Relaxed structures from a DFT study of CCHCHCHC adsorbed on Ir(111)

They can include metastable forms and reference structures, such as a clean host or a free molecule. Learned potentials proposed many of the starting structures, and made any amorphous part.

A slab (C5H3Ir96), relaxed in rev-vdW-DF2 with the first 64 atoms held:
104
Lattice="10.9144 0 0 -5.4572 9.4522 0 0 0 27.5" pbc="T T F"
Ir 1.364 0.788 6
Ir 4.093 0.788 6
Ir 6.822 0.788 6
Ir 9.55 0.788 6
Ir 0 3.151 6
Ir 2.729 3.151 6
Ir 5.457 3.151 6
Ir 8.186 3.151 6
Ir -1.364 5.514 6
Ir 1.364 5.514 6
Ir 4.093 5.514 6
Ir 6.822 5.514 6
Ir -2.729 7.877 6
Ir 0 7.877 6
Ir 2.729 7.877 6
Ir 5.457 7.877 6
Ir 0 0 8.228
Ir 2.729 0 8.228
Ir 5.457 0 8.228
Ir 8.186 0 8.228
Ir -1.364 2.363 8.228
Ir 1.364 2.363 8.228
Ir 4.093 2.363 8.228
Ir 6.822 2.363 8.228
Ir -2.729 4.726 8.228
Ir 0 4.726 8.228
Ir 2.729 4.726 8.228
Ir 5.457 4.726 8.228
Ir -4.093 7.089 8.228
Ir -1.364 7.089 8.228
Ir 1.364 7.089 8.228
Ir 4.093 7.089 8.228
Ir 0 1.575 10.456
Ir 2.729 1.575 10.456
Ir 5.457 1.575 10.456
Ir 8.186 1.575 10.456
Ir -1.364 3.938 10.456
Ir 1.364 3.938 10.456
Ir 4.093 3.938 10.456
Ir 6.822 3.938 10.456
Ir -2.729 6.301 10.456
Ir 0 6.301 10.456
Ir 2.729 6.301 10.456
Ir 5.457 6.301 10.456
Ir -4.093 8.665 10.456
Ir -1.364 8.665 10.456
Ir 1.364 8.665 10.456
Ir 4.093 8.665 10.456
Ir 1.364 0.788 12.684
Ir 4.093 0.788 12.684
Ir 6.822 0.788 12.684
Ir 9.55 0.788 12.684
Ir 0 3.151 12.684
Ir 2.729 3.151 12.684
Ir 5.457 3.151 12.684
Ir 8.186 3.151 12.684
Ir -1.364 5.514 12.684
Ir 1.364 5.514 12.684
Ir 4.093 5.514 12.684
Ir 6.822 5.514 12.684
Ir -2.729 7.877 12.684
Ir 0 7.877 12.684
Ir 2.729 7.877 12.684
Ir 5.457 7.877 12.684
Ir 8.19 0.002 14.888
Ir -1.365 2.371 14.909
Ir 1.366 2.355 14.89
Ir 4.091 2.36 14.895
Ir 6.829 2.37 14.907
Ir -2.724 4.731 14.881
Ir -0.007 4.719 14.893
Ir 2.729 4.721 14.9
Ir 5.478 4.734 14.932
Ir -4.089 7.084 14.881
Ir -1.375 7.072 14.91
Ir 1.354 7.081 14.894
Ir 4.101 7.087 14.9
Ir -2.731 9.433 14.903
Ir -0.01 9.445 14.891
Ir 5.461 9.441 14.911
Ir 8.188 1.53 17.077
Ir 0.015 1.568 17.089
Ir 2.73 1.556 17.083
Ir 5.451 1.556 17.076
Ir 1.364 3.923 17.087
Ir 4.062 3.908 17.085
Ir 0.044 6.307 17.075
Ir 2.719 6.29 17.078
Ir 5.373 6.281 17.144
Ir -1.32 8.671 17.073
Ir 1.367 8.656 17.078
Ir 4.058 8.673 17.076
Ir -1.305 3.889 17.189
Ir 6.769 3.866 17.152
Ir -2.674 6.311 17.205
Ir -4.098 8.705 17.185
C -2.669 4.694 18.392
C -4.075 7.114 18.39
C 7.423 4.39 19.513
C 6.188 6.569 19.531
H 7.595 3.447 20.038
C 6.494 5.301 20.06
H 5.469 7.197 20.064
H 5.931 4.974 20.937

A slab (C5H3Ir96), relaxed in rev-vdW-DF2 with the first 64 atoms held:
104
Lattice="10.9144 0 0 -5.4572 9.4522 0 0 0 27.5" pbc="T T F"
Ir 1.364 0.788 6
Ir 4.093 0.788 6
Ir 6.822 0.788 6
Ir 9.55 0.788 6
Ir 0 3.151 6
Ir 2.729 3.151 6
Ir 5.457 3.151 6
Ir 8.186 3.151 6
Ir -1.364 5.514 6
Ir 1.364 5.514 6
Ir 4.093 5.514 6
Ir 6.822 5.514 6
Ir -2.729 7.877 6
Ir 0 7.877 6
Ir 2.729 7.877 6
Ir 5.457 7.877 6
Ir 0 0 8.228
Ir 2.729 0 8.228
Ir 5.457 0 8.228
Ir 8.186 0 8.228
Ir -1.364 2.363 8.228
Ir 1.364 2.363 8.228
Ir 4.093 2.363 8.228
Ir 6.822 2.363 8.228
Ir -2.729 4.726 8.228
Ir 0 4.726 8.228
Ir 2.729 4.726 8.228
Ir 5.457 4.726 8.228
Ir -4.093 7.089 8.228
Ir -1.364 7.089 8.228
Ir 1.364 7.089 8.228
Ir 4.093 7.089 8.228
Ir 0 1.575 10.456
Ir 2.729 1.575 10.456
Ir 5.457 1.575 10.456
Ir 8.186 1.575 10.456
Ir -1.364 3.938 10.456
Ir 1.364 3.938 10.456
Ir 4.093 3.938 10.456
Ir 6.822 3.938 10.456
Ir -2.729 6.301 10.456
Ir 0 6.301 10.456
Ir 2.729 6.301 10.456
Ir 5.457 6.301 10.456
Ir -4.093 8.665 10.456
Ir -1.364 8.665 10.456
Ir 1.364 8.665 10.456
Ir 4.093 8.665 10.456
Ir 1.364 0.788 12.684
Ir 4.093 0.788 12.684
Ir 6.822 0.788 12.684
Ir 9.55 0.788 12.684
Ir 0 3.151 12.684
Ir 2.729 3.151 12.684
Ir 5.457 3.151 12.684
Ir 8.186 3.151 12.684
Ir -1.364 5.514 12.684
Ir 1.364 5.514 12.684
Ir 4.093 5.514 12.684
Ir 6.822 5.514 12.684
Ir -2.729 7.877 12.684
Ir 0 7.877 12.684
Ir 2.729 7.877 12.684
Ir 5.457 7.877 12.684
Ir 8.19 0.001 14.89
Ir -1.364 2.37 14.909
Ir 1.367 2.356 14.891
Ir 4.091 2.36 14.895
Ir 6.831 2.366 14.903
Ir -2.724 4.729 14.88
Ir -0.007 4.719 14.894
Ir 2.73 4.721 14.901
Ir 5.479 4.734 14.932
Ir -4.09 7.085 14.881
Ir -1.375 7.072 14.91
Ir 1.355 7.081 14.896
Ir 4.098 7.09 14.896
Ir -2.731 9.433 14.905
Ir -0.009 9.445 14.892
Ir 5.461 9.442 14.911
Ir 8.188 1.532 17.078
Ir 0.016 1.569 17.089
Ir 2.732 1.558 17.083
Ir 5.453 1.559 17.076
Ir 1.366 3.924 17.087
Ir 4.072 3.913 17.087
Ir 6.775 3.869 17.146
Ir 0.043 6.306 17.075
Ir 2.723 6.29 17.079
Ir 5.379 6.285 17.138
Ir -1.321 8.671 17.074
Ir 1.367 8.656 17.079
Ir 4.06 8.671 17.077
Ir -1.308 3.893 17.191
Ir -2.68 6.308 17.201
Ir -4.096 8.701 17.187
C -2.674 4.697 18.404
C -4.076 7.108 18.403
C 7.543 4.465 19.615
C 6.313 6.635 19.63
H 7.734 3.527 20.143
C 6.671 5.402 20.2
H 5.61 7.277 20.168
H 6.189 5.121 21.138

A slab (C5H3Ir96), relaxed in rev-vdW-DF2 with the first 64 atoms held:
104
Lattice="10.9144 0 0 -5.4572 9.4522 0 0 0 27.5" pbc="T T F"
Ir 1.364 0.788 6
Ir 4.093 0.788 6
Ir 6.822 0.788 6
Ir 9.55 0.788 6
Ir 0 3.151 6
Ir 2.729 3.151 6
Ir 5.457 3.151 6
Ir 8.186 3.151 6
Ir -1.364 5.514 6
Ir 1.364 5.514 6
Ir 4.093 5.514 6
Ir 6.822 5.514 6
Ir -2.729 7.877 6
Ir 0 7.877 6
Ir 2.729 7.877 6
Ir 5.457 7.877 6
Ir 0 0 8.228
Ir 2.729 0 8.228
Ir 5.457 0 8.228
Ir 8.186 0 8.228
Ir -1.364 2.363 8.228
Ir 1.364 2.363 8.228
Ir 4.093 2.363 8.228
Ir 6.822 2.363 8.228
Ir -2.729 4.726 8.228
Ir 0 4.726 8.228
Ir 2.729 4.726 8.228
Ir 5.457 4.726 8.228
Ir -4.093 7.089 8.228
Ir -1.364 7.089 8.228
Ir 1.364 7.089 8.228
Ir 4.093 7.089 8.228
Ir 0 1.575 10.456
Ir 2.729 1.575 10.456
Ir 5.457 1.575 10.456
Ir 8.186 1.575 10.456
Ir -1.364 3.938 10.456
Ir 1.364 3.938 10.456
Ir 4.093 3.938 10.456
Ir 6.822 3.938 10.456
Ir -2.729 6.301 10.456
Ir 0 6.301 10.456
Ir 2.729 6.301 10.456
Ir 5.457 6.301 10.456
Ir -4.093 8.665 10.456
Ir -1.364 8.665 10.456
Ir 1.364 8.665 10.456
Ir 4.093 8.665 10.456
Ir 1.364 0.788 12.684
Ir 4.093 0.788 12.684
Ir 6.822 0.788 12.684
Ir 9.55 0.788 12.684
Ir 0 3.151 12.684
Ir 2.729 3.151 12.684
Ir 5.457 3.151 12.684
Ir 8.186 3.151 12.684
Ir -1.364 5.514 12.684
Ir 1.364 5.514 12.684
Ir 4.093 5.514 12.684
Ir 6.822 5.514 12.684
Ir -2.729 7.877 12.684
Ir 0 7.877 12.684
Ir 2.729 7.877 12.684
Ir 5.457 7.877 12.684
Ir 0.006 0.002 14.904
Ir 5.458 0 14.894
Ir 8.197 0.004 14.893
Ir -1.36 2.363 14.891
Ir 1.366 2.362 14.915
Ir 4.096 2.365 14.901
Ir 6.834 2.374 14.916
Ir 0.002 4.723 14.892
Ir 2.73 4.72 14.904
Ir 5.467 4.728 14.909
Ir 8.172 4.734 14.867
Ir -1.368 7.073 14.916
Ir 1.367 7.077 14.893
Ir 4.099 7.086 14.902
Ir 6.825 7.08 14.909
Ir -2.729 9.448 14.901
Ir 2.785 1.543 17.092
Ir 8.172 1.508 17.078
Ir 5.475 1.571 17.082
Ir -1.319 3.912 17.103
Ir 4.105 3.928 17.087
Ir 0.052 6.348 17.078
Ir 2.737 6.287 17.082
Ir 5.431 6.316 17.084
Ir -4.078 8.659 17.087
Ir -1.351 8.652 17.082
Ir 1.384 8.653 17.074
Ir 4.109 8.665 17.082
Ir 0.036 1.552 17.196
Ir 1.402 3.919 17.196
Ir 6.819 3.922 17.172
Ir -2.716 6.312 17.172
C -2.62 4.664 18.431
C -0.068 3.191 18.488
C -2.455 4.567 19.828
C -0.268 3.304 19.874
H 0.485 2.867 20.539
C -1.373 3.941 20.467
H 7.684 5.014 20.46
H -1.391 3.949 21.559

A slab (C5H3Ir96), relaxed in rev-vdW-DF2 with the first 64 atoms held:
104
Lattice="10.9144 0 0 -5.4572 9.4522 0 0 0 27.5" pbc="T T F"
Ir 1.364 0.788 6
Ir 4.093 0.788 6
Ir 6.822 0.788 6
Ir 9.55 0.788 6
Ir 0 3.151 6
Ir 2.729 3.151 6
Ir 5.457 3.151 6
Ir 8.186 3.151 6
Ir -1.364 5.514 6
Ir 1.364 5.514 6
Ir 4.093 5.514 6
Ir 6.822 5.514 6
Ir -2.729 7.877 6
Ir 0 7.877 6
Ir 2.729 7.877 6
Ir 5.457 7.877 6
Ir 0 0 8.228
Ir 2.729 0 8.228
Ir 5.457 0 8.228
Ir 8.186 0 8.228
Ir -1.364 2.363 8.228
Ir 1.364 2.363 8.228
Ir 4.093 2.363 8.228
Ir 6.822 2.363 8.228
Ir -2.729 4.726 8.228
Ir 0 4.726 8.228
Ir 2.729 4.726 8.228
Ir 5.457 4.726 8.228
Ir -4.093 7.089 8.228
Ir -1.364 7.089 8.228
Ir 1.364 7.089 8.228
Ir 4.093 7.089 8.228
Ir 0 1.575 10.456
Ir 2.729 1.575 10.456
Ir 5.457 1.575 10.456
Ir 8.186 1.575 10.456
Ir -1.364 3.938 10.456
Ir 1.364 3.938 10.456
Ir 4.093 3.938 10.456
Ir 6.822 3.938 10.456
Ir -2.729 6.301 10.456
Ir 0 6.301 10.456
Ir 2.729 6.301 10.456
Ir 5.457 6.301 10.456
Ir -4.093 8.665 10.456
Ir -1.364 8.665 10.456
Ir 1.364 8.665 10.456
Ir 4.093 8.665 10.456
Ir 1.364 0.788 12.684
Ir 4.093 0.788 12.684
Ir 6.822 0.788 12.684
Ir 9.55 0.788 12.684
Ir 0 3.151 12.684
Ir 2.729 3.151 12.684
Ir 5.457 3.151 12.684
Ir 8.186 3.151 12.684
Ir -1.364 5.514 12.684
Ir 1.364 5.514 12.684
Ir 4.093 5.514 12.684
Ir 6.822 5.514 12.684
Ir -2.729 7.877 12.684
Ir 0 7.877 12.684
Ir 2.729 7.877 12.684
Ir 5.457 7.877 12.684
Ir 5.474 0.005 14.899
Ir 8.197 0.004 14.892
Ir 1.367 2.365 14.893
Ir 4.108 2.369 14.902
Ir 6.834 2.363 14.899
Ir 9.547 2.36 14.903
Ir 0.002 4.725 14.902
Ir 2.74 4.733 14.9
Ir 5.464 4.733 14.896
Ir 8.183 4.719 14.903
Ir -1.36 7.082 14.907
Ir 1.379 7.096 14.9
Ir 4.101 7.093 14.89
Ir 6.82 7.078 14.906
Ir -5.454 9.449 14.9
Ir -2.722 9.445 14.894
Ir 0.058 1.554 17.085
Ir 2.755 1.569 17.081
Ir 5.44 1.559 17.076
Ir 1.388 3.941 17.076
Ir 4.072 3.919 17.077
Ir 0.021 6.298 17.075
Ir 2.761 6.305 17.078
Ir -4.075 8.698 17.081
Ir -1.333 8.658 17.076
Ir 1.394 8.678 17.078
Ir 4.112 8.662 17.079
Ir 8.212 1.558 17.191
Ir -1.273 3.928 17.158
Ir 6.815 3.924 17.246
Ir 5.456 6.309 17.198
Ir -2.674 6.352 17.158
C 8.176 3.099 18.47
C 6.774 5.518 18.471
C 8.635 3.54 19.729
C 7.4 5.703 19.72
H -1.582 2.895 20.271
C -2.666 4.754 20.316
H -3.713 6.636 20.256
H -2.225 5.01 21.281
